Relaxed structures from a DFT study of octafluorocyclobutane adsorbed on Ge(100)-(2×1), with one Cl on each dimer atom

They can include metastable forms and reference structures, such as a clean host or a free molecule. Learned potentials proposed many of the starting structures, and made any amorphous part.

A slab (C4Cl8F8Ge56H16), relaxed in r2SCAN+rVV10 with the first 32 atoms held:
92
Lattice="11.3135 0 0 0 11.3135 0 0 0 32" pbc="T T F"
H 3.676 0.848 5.005
H 9.331 0.846 5
H 4.809 1.98 5.005
H 10.467 1.982 5
H 0.846 3.675 5
H 6.505 3.676 5.005
H 1.982 4.811 5
H 7.637 4.809 5.005
H 3.675 6.503 5
H 9.333 6.505 5.005
H 4.811 7.639 5
H 10.465 7.637 5.005
H 0.848 9.333 5.005
H 6.503 9.331 5
H 1.98 10.465 5.005
H 7.639 10.467 5
Ge 2.828 0 5.937
Ge 8.485 0 5.937
Ge 0 2.828 5.937
Ge 5.657 2.828 5.937
Ge 2.828 5.657 5.937
Ge 8.485 5.657 5.937
Ge 0 8.485 5.937
Ge 5.657 8.485 5.937
Ge 1.414 1.414 7.351
Ge 7.071 1.414 7.351
Ge 4.243 4.243 7.351
Ge 9.899 4.243 7.351
Ge 1.414 7.071 7.351
Ge 7.071 7.071 7.351
Ge 4.243 9.899 7.351
Ge 9.899 9.899 7.351
Ge 11.294 0.019 8.757
Ge 2.81 2.848 8.757
Ge 8.504 2.809 8.757
Ge 0.019 5.638 8.757
Ge 5.638 5.676 8.758
Ge 2.848 8.466 8.757
Ge 8.466 8.505 8.757
Ge 5.677 11.294 8.757
Ge 4.244 1.415 10.093
Ge 7.071 4.243 10.094
Ge 9.9 7.072 10.093
Ge 1.415 9.899 10.094
Ge 9.898 1.413 10.242
Ge 1.414 4.242 10.241
Ge 4.243 7.071 10.242
Ge 7.072 9.9 10.242
Ge 2.83 0 11.466
Ge 5.657 2.828 11.469
Ge 8.485 5.658 11.466
Ge 0 8.485 11.468
Ge 8.485 0 11.698
Ge -0.001 2.828 11.694
Ge 2.828 5.657 11.695
Ge 5.658 8.486 11.696
Ge 1.476 1.351 13.005
Ge 7.007 1.476 13.012
Ge 4.303 4.18 13.009
Ge 9.836 4.305 13.005
Ge 7.134 7.009 13.009
Ge 1.352 7.132 13.008
Ge 9.962 9.835 13.011
Ge 4.18 9.962 13.009
Ge 5.129 0.525 14.263
Ge 3.346 2.308 14.261
Ge 7.961 3.355 14.258
Ge 6.177 5.136 14.261
Ge 10.793 6.176 14.261
Ge 9.01 7.959 14.263
Ge 2.307 9.006 14.26
Ge 0.526 10.79 14.258
Cl 0.027 0.003 16.28
Cl 5.642 0.017 16.288
Cl 2.825 2.826 16.282
Cl 8.498 2.85 16.279
Cl 5.661 5.654 16.284
Cl 11.312 5.655 16.282
Cl 2.823 8.491 16.283
Cl 8.504 8.472 16.288
F 8.496 11.303 17.923
F 10.275 1.797 18.809
C 8.366 0.287 19.224
F 7.144 0.755 19.47
F 8.942 9.227 19.548
F 11.188 10.699 19.556
C 9.565 1.161 19.74
C 8.861 10.42 20.133
C 10.219 11.181 20.346
F 9.18 2.019 20.694
F 8.155 10.334 21.268
F 10.649 11.274 21.602

A slab (C4Cl8F8Ge56H16), relaxed in r2SCAN+rVV10 with the first 32 atoms held:
92
Lattice="11.3135 0 0 0 11.3135 0 0 0 32" pbc="T T F"
H 3.676 0.848 5.005
H 9.331 0.846 5
H 4.809 1.98 5.005
H 10.467 1.982 5
H 0.846 3.675 5
H 6.505 3.676 5.005
H 1.982 4.811 5
H 7.637 4.809 5.005
H 3.675 6.503 5
H 9.333 6.505 5.005
H 4.811 7.639 5
H 10.465 7.637 5.005
H 0.848 9.333 5.005
H 6.503 9.331 5
H 1.98 10.465 5.005
H 7.639 10.467 5
Ge 2.828 0 5.937
Ge 8.485 0 5.937
Ge 0 2.828 5.937
Ge 5.657 2.828 5.937
Ge 2.828 5.657 5.937
Ge 8.485 5.657 5.937
Ge 0 8.485 5.937
Ge 5.657 8.485 5.937
Ge 1.414 1.414 7.351
Ge 7.071 1.414 7.351
Ge 4.243 4.243 7.351
Ge 9.899 4.243 7.351
Ge 1.414 7.071 7.351
Ge 7.071 7.071 7.351
Ge 4.243 9.899 7.351
Ge 9.899 9.899 7.351
Ge 11.294 0.019 8.758
Ge 2.808 2.848 8.757
Ge 8.506 2.809 8.757
Ge 0.019 5.637 8.758
Ge 5.638 5.678 8.757
Ge 2.848 8.466 8.757
Ge 8.465 8.504 8.758
Ge 5.676 11.293 8.757
Ge 4.242 1.413 10.091
Ge 7.074 4.245 10.089
Ge 9.898 7.07 10.094
Ge 1.414 9.899 10.094
Ge 9.9 1.414 10.244
Ge 1.413 4.241 10.243
Ge 4.242 7.072 10.244
Ge 7.07 9.899 10.243
Ge 2.828 0 11.467
Ge 5.66 2.83 11.457
Ge 8.485 5.656 11.47
Ge 11.312 8.484 11.467
Ge 8.485 -0.001 11.697
Ge 0.001 2.826 11.7
Ge 2.828 5.655 11.695
Ge 5.657 8.486 11.7
Ge 1.479 1.347 13.012
Ge 7.003 1.48 13
Ge 4.31 4.175 12.998
Ge 9.836 4.302 13.012
Ge 7.132 7.007 13.012
Ge 1.349 7.131 13.007
Ge 9.962 9.835 13.011
Ge 4.177 9.964 13.012
Ge 5.14 0.522 14.266
Ge 3.348 2.316 14.265
Ge 7.959 3.348 14.261
Ge 6.177 5.131 14.261
Ge 10.79 6.177 14.263
Ge 9.008 7.96 14.263
Ge 2.304 9.002 14.263
Ge 0.52 10.789 14.268
Cl 2.764 2.956 16.233
Cl 5.782 11.252 16.238
Cl 11.287 0.002 16.28
Cl 8.471 2.828 16.284
Cl 5.658 5.641 16.285
Cl 11.296 5.669 16.29
Cl 2.838 8.443 16.27
Cl 8.499 8.464 16.291
F 2.922 0.128 17.772
F 4.711 1.944 18.687
C 3.361 11.209 19.016
F 3.929 10.008 19.093
F 0.998 0.256 19.615
C 4.203 1.098 19.578
F 2.316 2.592 19.705
C 2.246 0.21 20.076
F 5.16 0.675 20.416
C 2.932 1.594 20.355
F 2.32 10.708 21.137
F 3.11 1.917 21.634

A slab (C4Cl8F8Ge56H16), relaxed in r2SCAN+rVV10 with the first 32 atoms held:
92
Lattice="11.3135 0 0 0 11.3135 0 0 0 32" pbc="T T F"
H 3.676 0.848 5.005
H 9.331 0.846 5
H 4.809 1.98 5.005
H 10.467 1.982 5
H 0.846 3.675 5
H 6.505 3.676 5.005
H 1.982 4.811 5
H 7.637 4.809 5.005
H 3.675 6.503 5
H 9.333 6.505 5.005
H 4.811 7.639 5
H 10.465 7.637 5.005
H 0.848 9.333 5.005
H 6.503 9.331 5
H 1.98 10.465 5.005
H 7.639 10.467 5
Ge 2.828 0 5.937
Ge 8.485 0 5.937
Ge 0 2.828 5.937
Ge 5.657 2.828 5.937
Ge 2.828 5.657 5.937
Ge 8.485 5.657 5.937
Ge 0 8.485 5.937
Ge 5.657 8.485 5.937
Ge 1.414 1.414 7.351
Ge 7.071 1.414 7.351
Ge 4.243 4.243 7.351
Ge 9.899 4.243 7.351
Ge 1.414 7.071 7.351
Ge 7.071 7.071 7.351
Ge 4.243 9.899 7.351
Ge 9.899 9.899 7.351
Ge 11.294 0.02 8.758
Ge 2.808 2.848 8.757
Ge 8.505 2.81 8.757
Ge 0.018 5.638 8.758
Ge 5.638 5.677 8.758
Ge 2.848 8.466 8.757
Ge 8.466 8.504 8.758
Ge 5.676 11.293 8.757
Ge 4.241 1.412 10.091
Ge 7.072 4.243 10.093
Ge 9.899 7.071 10.095
Ge 1.416 9.9 10.092
Ge 9.899 1.416 10.242
Ge 1.413 4.243 10.243
Ge 4.242 7.072 10.242
Ge 7.071 9.9 10.243
Ge 2.828 0 11.468
Ge 5.656 2.826 11.462
Ge 8.484 5.657 11.47
Ge 0.003 8.485 11.466
Ge 8.485 0.002 11.695
Ge 11.312 2.83 11.699
Ge 2.827 5.658 11.696
Ge 5.656 8.486 11.697
Ge 1.478 1.353 13.009
Ge 7.006 1.479 13.007
Ge 4.306 4.178 13
Ge 9.836 4.309 13.015
Ge 7.134 7.011 13.011
Ge 1.351 7.135 13.012
Ge 9.966 9.84 13.002
Ge 4.18 9.964 13.01
Ge 5.135 0.524 14.264
Ge 3.352 2.309 14.261
Ge 7.961 3.349 14.265
Ge 6.175 5.135 14.257
Ge 10.79 6.185 14.268
Ge 9.008 7.973 14.258
Ge 2.307 9.009 14.265
Ge 0.523 10.793 14.262
Cl 0.002 0 16.282
Cl 5.651 0.004 16.285
Cl 2.83 2.831 16.281
Cl 8.48 2.797 16.277
Cl 0.002 5.669 16.288
Cl 5.575 5.66 16.259
Cl 2.828 8.493 16.287
Cl 8.476 8.532 16.263
F 8.382 5.742 18.022
F 6.75 7.708 18.88
F 7.196 4.242 19.098
C 7.685 5.489 19.127
F 5.317 6.134 19.402
C 6.581 6.54 19.515
F 9.473 6.614 20.291
C 8.426 5.798 20.477
C 7.159 6.579 20.975
F 8.787 4.742 21.202
F 7.379 7.789 21.484
F 6.422 5.847 21.822

A slab (C4Cl8F8Ge56H16), relaxed in r2SCAN+rVV10 with the first 32 atoms held:
92
Lattice="11.3135 0 0 0 11.3135 0 0 0 32" pbc="T T F"
H 3.676 0.848 5.005
H 9.331 0.846 5
H 4.809 1.98 5.005
H 10.467 1.982 5
H 0.846 3.675 5
H 6.505 3.676 5.005
H 1.982 4.811 5
H 7.637 4.809 5.005
H 3.675 6.503 5
H 9.333 6.505 5.005
H 4.811 7.639 5
H 10.465 7.637 5.005
H 0.848 9.333 5.005
H 6.503 9.331 5
H 1.98 10.465 5.005
H 7.639 10.467 5
Ge 2.828 0 5.937
Ge 8.485 0 5.937
Ge 0 2.828 5.937
Ge 5.657 2.828 5.937
Ge 2.828 5.657 5.937
Ge 8.485 5.657 5.937
Ge 0 8.485 5.937
Ge 5.657 8.485 5.937
Ge 1.414 1.414 7.351
Ge 7.071 1.414 7.351
Ge 4.243 4.243 7.351
Ge 9.899 4.243 7.351
Ge 1.414 7.071 7.351
Ge 7.071 7.071 7.351
Ge 4.243 9.899 7.351
Ge 9.899 9.899 7.351
Ge 11.294 0.019 8.758
Ge 2.809 2.848 8.757
Ge 8.504 2.81 8.758
Ge 0.018 5.638 8.758
Ge 5.638 5.677 8.758
Ge 2.849 8.466 8.757
Ge 8.465 8.505 8.758
Ge 5.676 11.293 8.757
Ge 4.243 1.413 10.092
Ge 7.071 4.244 10.094
Ge 9.898 7.071 10.094
Ge 1.416 9.9 10.092
Ge 9.899 1.415 10.242
Ge 1.414 4.243 10.242
Ge 4.244 7.073 10.243
Ge 7.07 9.899 10.243
Ge 2.83 -0.001 11.468
Ge 5.657 2.827 11.465
Ge 8.483 5.659 11.472
Ge 0.002 8.485 11.464
Ge 8.485 0.001 11.695
Ge 0 2.83 11.695
Ge 2.829 5.658 11.695
Ge 5.657 8.486 11.701
Ge 1.478 1.354 13.007
Ge 7.009 1.478 13.008
Ge 4.306 4.18 13.004
Ge 9.839 4.307 13.01
Ge 7.134 7.012 13.019
Ge 1.353 7.135 13.007
Ge 9.965 9.839 13.002
Ge 4.181 9.965 13.015
Ge 5.134 0.529 14.264
Ge 3.35 2.311 14.26
Ge 7.966 3.35 14.262
Ge 6.18 5.129 14.259
Ge 10.795 6.18 14.262
Ge 9.017 7.968 14.26
Ge 2.302 9.011 14.262
Ge 0.521 10.796 14.259
Cl -0.001 0.006 16.279
Cl 5.652 0.023 16.288
Cl 2.823 2.832 16.279
Cl 8.481 2.834 16.285
Cl 5.639 5.617 16.285
Cl 11.309 5.663 16.284
Cl 2.804 8.482 16.285
Cl 8.525 8.505 16.281
F 5.702 8.487 17.844
F 7.509 6.811 18.929
C 5.44 8.147 19.113
F 4.247 7.562 19.199
F 5.723 10.56 19.533
F 8.092 9.308 19.738
C 6.645 7.38 19.765
C 5.707 9.349 20.086
C 7.105 8.725 20.434
F 6.228 6.492 20.678
F 4.879 9.331 21.139
F 7.423 8.666 21.724
